Relaxed structures from a DFT study of the Σ17 (223)[1-10] symmetric tilt grain boundary in rock-salt TiC

They can include metastable forms and reference structures, such as a clean host or a free molecule. Learned potentials proposed many of the starting structures, and made any amorphous part.

One form of the boundary (46 C and 46 Ti atoms), relaxed in r2SCAN:
92
Lattice="3.0601 0 0 0 12.6169 0 0 0 24.5442" pbc="T T T"
Ti 0.765 0.427 0.042
Ti 2.295 10.434 0.454
C 0.765 4.132 0.555
Ti 0.765 7.83 0.987
C 2.295 1.547 1.113
Ti 2.295 5.234 1.559
C 0.765 11.534 1.584
C 2.295 8.947 2.126
Ti 0.765 2.638 2.162
Ti 2.295 0.051 2.611
C 0.765 6.342 2.564
Ti 0.765 10.1 3.017
C 2.295 3.806 3.305
Ti 2.295 7.425 3.543
C 0.765 1.212 3.728
C 2.295 11.125 4.144
Ti 0.765 4.886 4.167
Ti 2.295 2.239 4.868
C 0.765 7.163 5.015
Ti 0.765 12.344 5.093
C 2.295 10.291 5.264
Ti 2.295 6.35 6.135
C 2.295 0.614 6.196
C 0.765 3.394 6.208
Ti 0.765 8.885 6.438
C 0.765 4.755 6.514
Ti 2.295 11.373 7.306
Ti 0.765 1.365 7.538
C 2.295 7.805 7.525
Ti 2.295 3.979 8.053
C 0.765 10.318 8.117
C 2.295 0.305 8.683
Ti 0.765 6.716 8.699
C 0.765 2.917 9.037
Ti 2.295 9.226 9.206
C 2.295 5.508 9.556
Ti 0.765 11.826 9.762
Ti 2.295 1.795 10.164
C 0.765 8.103 10.185
Ti 0.765 4.401 10.652
C 2.295 10.701 10.762
C 0.765 0.7 11.246
Ti 2.295 7.001 11.251
C 2.295 3.297 11.713
Ti 0.765 9.604 11.813
C 0.765 5.887 12.247
Ti 2.295 12.19 12.314
Ti 0.765 2.183 12.726
C 2.295 8.485 12.827
Ti 2.295 4.786 13.259
C 0.765 11.07 13.386
Ti 0.765 7.383 13.831
C 2.295 1.083 13.856
C 0.765 3.67 14.398
Ti 2.295 9.979 14.434
C 2.295 6.275 14.836
Ti 0.765 12.566 14.883
Ti 2.295 2.517 15.29
C 0.765 8.811 15.577
Ti 0.765 5.192 15.815
C 2.295 11.405 16.001
C 0.765 1.492 16.417
Ti 2.295 7.731 16.439
Ti 0.765 10.378 17.14
C 2.295 5.454 17.287
Ti 2.295 0.273 17.365
C 0.765 2.326 17.536
Ti 0.765 6.267 18.407
C 2.295 9.223 18.48
C 0.765 12.003 18.468
Ti 2.295 3.732 18.71
C 2.295 7.862 18.786
Ti 0.765 1.244 19.578
C 0.765 4.812 19.797
Ti 2.295 11.252 19.81
Ti 0.765 8.638 20.325
C 2.295 2.299 20.389
Ti 2.295 5.901 20.971
C 0.765 12.312 20.956
C 2.295 9.7 21.309
Ti 0.765 3.391 21.478
C 0.765 7.109 21.828
Ti 2.295 0.791 22.034
Ti 0.765 10.822 22.436
C 2.295 4.514 22.457
Ti 2.295 8.216 22.924
C 0.765 1.916 23.035
Ti 0.765 5.616 23.523
C 2.295 11.917 23.518
C 0.765 9.32 23.986
Ti 2.295 3.013 24.086
C 2.295 6.73 24.519

One form of the boundary (46 C and 46 Ti atoms), relaxed in r2SCAN:
92
Lattice="3.0601 0 0 0 12.6169 0 0 0 23.8611" pbc="T T T"
C 2.295 6.852 0.081
Ti 2.295 10.593 0.472
C 0.765 4.269 0.578
C 2.295 1.648 1.015
Ti 0.765 8.006 1.021
C 0.765 11.693 1.529
Ti 2.295 5.334 1.611
Ti 0.765 2.724 2.043
C 2.295 9.153 2.043
Ti 2.295 0.204 2.472
C 0.765 6.507 2.891
Ti 0.765 10.23 3.035
C 2.295 3.798 3.21
Ti 2.295 7.772 3.548
C 0.765 1.263 3.638
Ti 0.765 4.711 4.157
C 2.295 11.052 4.4
C 0.765 6.814 4.53
Ti 2.295 2.273 4.79
C 2.295 9.671 4.828
Ti 0.765 12.451 4.972
Ti 2.295 6.143 5.905
C 0.765 3.363 6.049
Ti 0.765 8.582 6.087
C 2.295 0.506 6.347
C 0.765 4.744 6.477
Ti 2.295 11.019 6.72
C 2.295 7.571 7.239
Ti 0.765 1.464 7.329
C 0.765 10.106 7.667
Ti 2.295 3.922 7.842
C 2.295 0.199 7.986
Ti 0.765 6.513 8.404
C 0.765 2.844 8.834
Ti 2.295 9.032 8.834
C 2.295 5.385 9.348
Ti 0.765 11.642 9.266
Ti 2.295 1.697 9.856
C 0.765 7.957 9.862
C 2.295 10.577 10.299
Ti 0.765 4.285 10.405
C 0.765 0.543 10.796
Ti 2.295 6.863 10.961
C 2.295 3.154 11.404
Ti 0.765 9.463 11.404
Ti 2.295 12.063 11.846
C 0.765 5.765 12.011
Ti 0.765 2.024 12.402
C 2.295 8.348 12.509
C 0.765 10.969 12.946
Ti 2.295 4.611 12.951
C 2.295 0.924 13.459
Ti 0.765 7.283 13.541
C 0.765 3.464 13.973
Ti 2.295 9.893 13.973
Ti 0.765 12.413 14.403
C 2.295 6.109 14.821
Ti 2.295 2.386 14.965
C 0.765 8.819 15.14
Ti 0.765 4.845 15.479
C 2.295 11.354 15.569
Ti 2.295 7.906 16.088
C 0.765 1.564 16.33
C 2.295 5.803 16.461
Ti 0.765 10.344 16.721
C 0.765 2.945 16.758
Ti 2.295 0.166 16.902
Ti 0.765 6.474 17.836
Ti 2.295 4.035 18.017
C 2.295 9.254 17.98
C 0.765 12.111 18.277
C 2.295 7.873 18.408
Ti 0.765 1.598 18.651
C 0.765 5.046 19.169
Ti 2.295 11.153 19.259
C 2.295 2.511 19.598
Ti 0.765 8.695 19.773
C 0.765 12.418 19.917
Ti 2.295 6.104 20.335
Ti 0.765 3.585 20.765
C 2.295 9.773 20.765
Ti 2.295 0.975 21.197
C 0.765 7.232 21.279
C 2.295 4.66 21.792
Ti 0.765 10.92 21.787
C 0.765 2.04 22.229
Ti 2.295 8.332 22.336
C 2.295 12.074 22.727
Ti 0.765 5.754 22.892
Ti 2.295 3.154 23.334
C 0.765 9.463 23.334
Ti 0.765 0.554 23.777

One form of the boundary (46 C and 46 Ti atoms), relaxed in r2SCAN:
92
Lattice="3.0601 0 0 0 12.6169 0 0 0 24.678" pbc="T T T"
C 0.765 4.261 0.427
Ti 2.295 10.58 0.439
Ti 0.765 7.973 0.937
C 2.295 1.674 1.034
Ti 2.295 5.375 1.405
C 0.765 11.683 1.556
Ti 0.765 2.773 2.041
C 2.295 9.08 2.087
C 0.765 6.485 2.452
Ti 2.295 0.202 2.578
Ti 0.765 10.233 2.999
C 2.295 3.922 3.12
Ti 2.295 7.541 3.498
C 0.765 1.397 3.71
Ti 0.765 5.008 3.921
C 2.295 11.248 4.159
Ti 2.295 2.479 4.814
C 0.765 7.061 4.953
Ti 0.765 12.536 5.078
C 2.295 10.267 5.153
C 0.765 3.959 5.999
Ti 2.295 6.227 6.075
C 2.295 0.752 6.199
Ti 0.765 8.787 6.338
C 0.765 4.939 6.993
Ti 2.295 11.317 7.231
C 2.295 7.706 7.443
Ti 0.765 1.233 7.654
C 0.765 10.23 8.033
Ti 2.295 3.925 8.153
Ti 0.765 6.511 8.574
C 2.295 0.177 8.7
C 0.765 2.772 9.066
Ti 2.295 9.081 9.111
C 2.295 5.375 9.596
Ti 0.765 11.683 9.747
C 0.765 7.983 10.118
Ti 2.295 1.665 10.216
Ti 0.765 4.271 10.713
C 2.295 10.569 10.725
Ti 2.295 6.871 11.174
C 0.765 0.556 11.267
C 2.295 3.154 11.746
Ti 0.765 9.463 11.746
C 0.765 5.752 12.225
Ti 2.295 12.054 12.318
Ti 0.765 2.037 12.778
C 2.295 8.356 12.766
Ti 2.295 4.644 13.276
C 0.765 10.943 13.373
Ti 0.765 7.242 13.744
C 2.295 0.934 13.895
C 0.765 3.537 14.426
Ti 2.295 9.844 14.38
C 2.295 6.132 14.791
Ti 0.765 12.415 14.917
Ti 2.295 2.384 15.338
C 0.765 8.695 15.459
Ti 0.765 5.076 15.837
C 2.295 11.219 16.049
Ti 2.295 7.609 16.26
C 0.765 1.369 16.498
Ti 0.765 10.138 17.153
C 2.295 5.556 17.292
Ti 2.295 0.081 17.417
C 0.765 2.35 17.492
C 2.295 8.658 18.338
Ti 0.765 6.39 18.414
C 0.765 11.865 18.538
Ti 2.295 3.83 18.677
C 2.295 7.678 19.332
Ti 0.765 1.3 19.57
C 0.765 4.911 19.782
Ti 2.295 11.384 19.993
C 2.295 2.387 20.372
Ti 0.765 8.692 20.492
Ti 2.295 6.106 20.913
C 0.765 12.44 21.039
C 2.295 9.845 21.405
Ti 0.765 3.536 21.45
C 0.765 7.242 21.935
Ti 2.295 0.934 22.086
C 2.295 4.634 22.457
Ti 0.765 10.952 22.555
C 0.765 2.047 23.064
Ti 2.295 8.346 23.052
Ti 0.765 5.746 23.513
C 2.295 12.061 23.606
Ti 2.295 3.154 24.085
C 0.765 9.463 24.085
C 2.295 6.865 24.564
Ti 0.765 0.563 24.657

One form of the boundary (92 C and 92 Ti atoms), relaxed in r2SCAN:
184
Lattice="6.1201 0 0 3.0601 12.6169 0 0 0 24.7683" pbc="T T T"
Ti 0.764 0.639 0.041
Ti 3.829 0.631 0.049
C 3.826 4.331 0.506
C 6.887 4.329 0.509
Ti 5.359 10.659 0.544
Ti 8.414 10.655 0.538
Ti 3.826 8.044 1.05
C 2.298 1.741 1.108
C 5.356 1.742 1.107
Ti 6.887 8.046 1.057
Ti 2.296 5.437 1.49
Ti 5.356 5.437 1.488
C 6.882 11.777 1.641
C 3.831 11.756 1.675
Ti 0.763 2.856 2.101
Ti 3.83 2.852 2.107
C 2.295 9.143 2.219
C 5.358 9.14 2.221
C 3.825 6.545 2.545
C 6.886 6.545 2.542
Ti 2.316 0.331 2.631
Ti 5.337 0.302 2.651
Ti 3.826 10.335 3.093
Ti 6.89 10.323 3.09
C 2.294 3.977 3.188
C 5.358 3.974 3.188
Ti 5.355 7.549 3.606
Ti 2.295 7.552 3.61
C 0.77 1.463 3.783
C 3.824 1.486 3.775
Ti 3.825 5.063 3.996
Ti 6.886 5.06 3.995
C 8.407 11.307 4.299
C 5.356 11.227 4.443
Ti 2.303 2.561 4.866
Ti 5.353 2.565 4.868
C 3.823 7.084 5.097
C 6.882 7.057 5.089
Ti 0.764 0.018 5.159
Ti 3.831 0.02 5.178
C 6.198 10.407 5.309
C 7.726 10.429 5.259
C 3.823 4.076 6.029
C 6.88 4.06 6.043
Ti 2.288 6.121 6.186
Ti 5.356 6.132 6.188
C 2.292 0.838 6.325
C 5.362 0.825 6.321
Ti 3.805 8.574 6.645
Ti 6.888 8.659 6.57
C 3.824 4.89 7.163
C 6.882 4.894 7.163
Ti 5.359 11.27 7.277
Ti 8.394 11.273 7.312
C 2.308 7.595 7.622
C 5.341 7.605 7.615
Ti 0.766 1.173 7.787
Ti 3.826 1.172 7.79
C 3.822 10.17 8.077
C 6.882 10.171 8.18
Ti 2.294 3.862 8.311
Ti 5.354 3.864 8.311
Ti 3.824 6.416 8.738
Ti 6.884 6.418 8.725
C 2.294 0.097 8.81
C 5.352 0.101 8.816
C 0.765 2.705 9.205
C 3.824 2.706 9.204
Ti 2.283 9.013 9.26
Ti 5.36 9.015 9.256
C 2.293 5.291 9.752
C 5.354 5.291 9.751
Ti 3.826 11.623 9.854
Ti 6.88 11.614 9.852
Ti 2.295 1.592 10.35
C 3.823 7.913 10.267
C 6.883 7.915 10.26
Ti 5.353 1.593 10.355
C 5.35 10.499 10.836
C 8.417 10.504 10.842
Ti 3.823 4.193 10.878
Ti 6.885 4.196 10.876
Ti 2.294 6.8 11.32
Ti 5.354 6.8 11.321
C 0.761 0.485 11.391
C 3.826 0.487 11.396
C 2.293 3.073 11.899
C 5.354 3.077 11.897
Ti 3.825 9.396 11.861
Ti 6.882 9.394 11.868
C 3.825 5.677 12.374
C 6.883 5.678 12.373
Ti 5.351 11.986 12.433
Ti 8.416 11.978 12.425
Ti 0.766 1.962 12.923
Ti 3.821 1.958 12.928
C 2.294 8.288 12.893
C 5.354 8.286 12.89
Ti 2.293 4.571 13.441
Ti 5.354 4.573 13.434
C 3.824 10.875 13.491
C 6.883 10.876 13.493
Ti 3.824 7.18 13.872
Ti 6.885 7.18 13.874
C 2.298 0.84 14.025
C 5.349 0.861 14.059
Ti 5.35 9.764 14.491
Ti 8.417 9.761 14.485
C 3.822 3.477 14.605
C 6.885 3.473 14.603
C 2.294 6.072 14.926
C 5.355 6.072 14.929
Ti 3.843 12.314 15.035
Ti 6.864 12.286 15.015
Ti 2.291 2.294 15.474
Ti 5.354 2.282 15.478
C 3.822 8.643 15.572
C 6.886 8.64 15.573
Ti 3.825 5.068 15.99
Ti 6.885 5.065 15.994
C 5.356 11.131 16.16
C 8.41 11.154 16.167
Ti 2.294 7.557 16.379
Ti 5.355 7.554 16.38
C 0.773 1.31 16.683
C 3.824 1.39 16.827
Ti 3.828 10.052 17.252
Ti 6.877 10.056 17.25
C 5.357 5.533 17.481
C 2.298 5.56 17.473
Ti 8.416 12.599 17.543
C 1.454 2.188 17.643
Ti 5.349 12.597 17.562
C 2.982 2.21 17.693
C 5.357 8.541 18.414
C 2.3 8.557 18.427
Ti 3.824 6.485 18.572
Ti 6.892 6.496 18.571
C 3.819 11.792 18.705
C 6.888 11.779 18.709
Ti 2.292 3.958 18.954
Ti 5.375 4.043 19.03
C 2.298 7.723 19.547
C 5.356 7.727 19.547
Ti 0.786 1.343 19.697
Ti 3.821 1.347 19.662
C 3.839 5.012 19.999
C 6.872 5.022 20.006
Ti 5.354 11.445 20.174
Ti 8.414 11.444 20.171
C 5.358 2.447 20.461
C 2.298 2.445 20.564
Ti 3.826 8.753 20.695
Ti 6.886 8.755 20.695
Ti 2.296 6.199 21.109
Ti 5.357 6.201 21.122
C 3.828 12.516 21.201
C 6.886 12.52 21.194
Ti 3.82 3.602 21.64
Ti 6.897 3.604 21.644
C 5.356 9.911 21.589
C 8.415 9.912 21.589
C 3.826 7.326 22.135
C 6.887 7.326 22.136
Ti 2.301 1.003 22.236
Ti 5.354 0.994 22.238
C 2.297 4.702 22.644
C 5.357 4.704 22.651
Ti 3.827 11.024 22.739
Ti 6.886 11.025 22.734
C 0.763 2.113 23.226
C 3.83 2.118 23.22
Ti 2.295 8.421 23.26
Ti 5.357 8.424 23.262
Ti 3.826 5.817 23.705
Ti 6.886 5.817 23.704
C 5.354 12.13 23.78
C 8.419 12.132 23.776
Ti 5.355 3.221 24.245
Ti 2.298 3.223 24.253
C 3.826 9.54 24.281
C 6.887 9.544 24.283
C 2.297 6.939 24.757
C 5.355 6.94 24.758

The cleaved cell (46 C and 46 Ti atoms, net moment 4.6 μB), relaxed in r2SCAN:
92
Lattice="3.0601 0 0 0 12.6169 0 0 0 37.678" pbc="T T F"
C 0.766 7.168 6.071
Ti 2.296 6.158 6.794
Ti 0.766 8.531 7.444
C 0.766 3.33 7.617
C 0.766 4.647 7.69
Ti 2.296 11.313 8.067
C 2.296 7.543 8.431
Ti 0.766 1.439 8.602
C 0.766 10.257 8.89
Ti 2.296 3.917 9.189
C 2.296 0.276 9.383
Ti 0.766 6.528 9.609
Ti 2.296 9.106 10.041
C 0.766 2.801 10.127
C 2.296 5.408 10.569
Ti 0.766 11.72 10.611
C 0.766 8.004 11.055
Ti 2.296 1.69 11.175
C 2.296 10.62 11.584
Ti 0.766 4.296 11.689
C 0.766 0.568 12.16
Ti 2.296 6.91 12.151
C 2.296 3.168 12.707
Ti 0.766 9.507 12.661
C 0.766 5.789 13.187
Ti 2.296 12.081 13.215
Ti 0.766 2.059 13.723
C 2.296 8.403 13.691
Ti 2.296 4.671 14.223
C 0.766 10.974 14.278
Ti 0.766 7.285 14.685
C 2.296 0.953 14.819
Ti 2.296 9.881 15.291
C 0.766 3.565 15.366
C 2.296 6.171 15.732
Ti 0.766 12.445 15.826
Ti 2.296 2.411 16.274
C 0.766 8.732 16.384
Ti 0.766 5.106 16.77
C 2.296 11.25 16.968
Ti 2.296 7.646 17.189
C 0.766 1.402 17.429
Ti 0.766 10.172 18.07
C 2.296 5.593 18.222
Ti 2.296 0.11 18.333
C 0.766 2.396 18.412
Ti 0.766 6.418 19.345
C 2.296 8.704 19.266
C 0.766 11.901 19.456
Ti 2.296 3.864 19.608
C 2.296 7.71 20.249
Ti 0.766 1.337 20.489
C 0.766 4.942 20.71
Ti 2.296 11.415 20.908
C 2.296 2.424 21.294
Ti 0.766 8.72 21.404
Ti 2.296 6.137 21.852
C 0.766 12.479 21.946
C 2.296 9.873 22.312
Ti 0.766 3.572 22.387
C 0.766 7.262 22.859
Ti 2.296 0.977 22.993
C 2.296 4.665 23.4
Ti 0.766 10.979 23.455
C 0.766 2.095 23.987
Ti 2.296 8.368 23.955
Ti 0.766 5.773 24.463
C 2.296 12.097 24.491
Ti 2.296 3.198 25.017
C 0.766 9.476 24.971
Ti 0.766 0.601 25.527
C 2.296 6.877 25.518
Ti 2.296 10.604 25.989
C 0.766 4.312 26.094
Ti 0.766 7.998 26.503
C 2.296 1.696 26.623
Ti 2.296 5.412 27.067
C 0.766 11.717 27.109
Ti 0.766 2.798 27.637
C 2.296 9.11 27.551
Ti 2.296 0.22 28.069
C 0.766 6.584 28.295
Ti 0.766 10.225 28.489
C 2.296 3.949 28.788
Ti 2.296 7.747 29.076
C 0.766 1.235 29.247
Ti 0.766 5.004 29.611
C 2.296 10.956 29.988
C 2.296 9.638 30.061
Ti 2.296 2.223 30.234
Ti 0.766 12.467 30.884
C 2.296 0.859 31.607

The cleaved cell (46 C and 46 Ti atoms, net moment 2.1 μB), relaxed in r2SCAN:
92
Lattice="3.0601 0 0 0 12.6169 0 0 0 37.678" pbc="T T F"
C 2.296 9.567 6.19
Ti 0.766 8.578 7.078
C 2.296 0.411 7.442
Ti 2.296 11.015 7.534
C 2.296 7.473 8.123
Ti 0.766 1.36 8.152
C 0.766 10.129 8.592
Ti 2.296 3.984 8.81
C 2.296 0.182 8.994
Ti 0.766 6.592 9.251
C 0.766 2.892 9.606
Ti 2.296 9.09 9.747
C 2.296 5.397 10.199
Ti 0.766 11.687 10.158
Ti 2.296 1.681 10.742
C 0.766 7.998 10.733
C 2.296 10.601 11.221
Ti 0.766 4.303 11.308
C 0.766 0.58 11.721
Ti 2.296 6.9 11.821
C 2.296 3.163 12.296
Ti 0.766 9.514 12.32
C 0.766 5.78 12.814
Ti 2.296 12.085 12.811
Ti 0.766 2.057 13.31
C 2.296 8.397 13.338
Ti 2.296 4.658 13.854
C 0.766 10.986 13.89
Ti 0.766 7.279 14.333
C 2.296 0.954 14.414
Ti 2.296 9.884 14.926
C 0.766 3.556 14.97
C 2.296 6.161 15.363
Ti 0.766 12.451 15.433
Ti 2.296 2.406 15.877
C 0.766 8.736 16.014
Ti 0.766 5.096 16.399
C 2.296 11.257 16.581
Ti 2.296 7.647 16.823
C 0.766 1.403 17.039
Ti 0.766 10.177 17.689
C 2.296 5.593 17.847
Ti 2.296 0.115 17.945
C 0.766 2.398 18.022
C 2.296 8.712 18.889
Ti 0.766 6.42 18.969
C 0.766 11.903 19.072
Ti 2.296 3.864 19.221
C 2.296 7.718 19.872
Ti 0.766 1.333 20.1
C 0.766 4.943 20.329
Ti 2.296 11.407 20.521
C 2.296 2.419 20.904
Ti 0.766 8.719 21.04
Ti 2.296 6.138 21.473
C 0.766 12.466 21.564
C 2.296 9.872 21.947
Ti 0.766 3.567 21.99
C 0.766 7.27 22.485
Ti 2.296 0.963 22.606
C 2.296 4.668 23.002
Ti 0.766 10.974 23.083
C 0.766 2.078 23.585
Ti 2.296 8.372 23.609
Ti 0.766 5.779 24.073
C 2.296 12.083 24.127
Ti 2.296 3.192 24.604
C 0.766 9.484 24.633
C 2.296 6.895 25.129
Ti 0.766 0.592 25.15
C 0.766 4.289 25.649
Ti 2.296 10.604 25.651
C 2.296 1.701 26.216
Ti 0.766 7.997 26.181
Ti 2.296 5.399 26.653
C 0.766 11.707 26.748
Ti 0.766 2.82 27.2
C 2.296 9.119 27.348
Ti 2.296 0.243 27.715
C 0.766 6.501 27.708
Ti 0.766 10.294 28.213
C 2.296 3.918 28.337
Ti 2.296 7.53 28.744
C 0.766 1.315 28.898
Ti 0.766 5.05 29.227
C 2.296 11.351 29.41
Ti 2.296 2.482 29.79
Ti 0.766 12.395 30.214
C 0.766 7.255 30.253
C 0.766 3.54 30.996
Ti 2.296 6.37 31.262
C 0.766 4.729 31.488
